Computed properties of YSiTe3 (P-31m)

The starting structure is a guess, made by putting other elements into another crystal's structure, and relaxing or resizing it with learned potentials.

HSE06+D3: hybrid DFT (VASP), gave the structure
r2SCAN+D3(BJ): meta-GGA DFT (our DFT code), relaxed for itself
LDA+SOC: plane-wave DFT (our DFT code), at the HSE06+D3 geometry
MACE-MPA-0+D3(BJ): machine-learned potential, relaxed for itself

Computing times, on virtual CPUs of a shared AMD EPYC server
Method | k-points | One run
HSE06+D3 (VASP) | 2×2×2 | not given
r2SCAN+D3(BJ) (our DFT code) | 4×4×4 | 48 s on 1 CPU
LDA+SOC (our DFT code) | 4×4×4 | 41 s on 2 CPUs
r2SCAN+rVV10 (VASP) | 4×4×4 | not given
v2-sregTM (VASP) | 4×4×4 | not given
HISS (our DFT code) | 2×2×2 | 55 s on 1 CPU
MACE-MPA-0+D3(BJ) | n/a | under 1 s on 1 CPU
One run is the wall time to compute the 10-atom cell from scratch, at fixed geometry with those k-points, plus any analysis of its bands, orbitals and charges, which differs between methods. Semilocal runs correct the energies, forces and stresses of HSE06+D3 (VASP) and HISS (our DFT code) for a coarse k-mesh, and a single run's time leaves them out.

HSE06+D3 (VASP): In tests on layered crystals, this functional mostly had a layer's own lattice within 1%, but put the layers 2 to 3% too far apart. The HSE06+D3 k-mesh is coarse, which can put its gap about 0.05 eV off.

The crystal is trigonal (P-31m). Its primitive cell in extended XYZ format, in Å:
10
Lattice="3.6165 6.2639 0 -7.2329 0 0 0 0 7.4321" pbc="T T T"
Si 0 0 1.15
Si 0 0 6.282
Y 0 4.176 0
Y -3.616 2.088 0
Te -4.845 0 1.931
Te -2.388 0 5.501
Te -1.194 2.068 1.931
Te -2.422 4.196 5.501
Te 2.422 4.196 1.931
Te 1.194 2.068 5.501

Y has 6 Te at 3.10 Å.

At 0 K, MACE-MPA-0+D3(BJ) finds no imaginary vibration in a supercell of 80 atoms.

Property | HSE06+D3 | r2SCAN+D3(BJ) | LDA+SOC | MACE-MPA-0+D3(BJ)
Band gap (eV) | 1.52 | 1.14 | 0.53 | n/a
Formation energy (eV/atom) | n/a | −0.918 | n/a | −0.745
Volume per atom (Å³) | 33.67 | 33.21 | n/a | 32.03
Bulk modulus (GPa) | n/a | n/a | n/a | 19
Harmonic-mean electron mass (m_e) | 0.422 | 0.442 | 0.436 | n/a
Harmonic-mean hole mass (m_e) | 0.34 | 0.41 | 0.29 | n/a

In HSE06+D3 the gap is indirect; the valence edge is mainly Te p.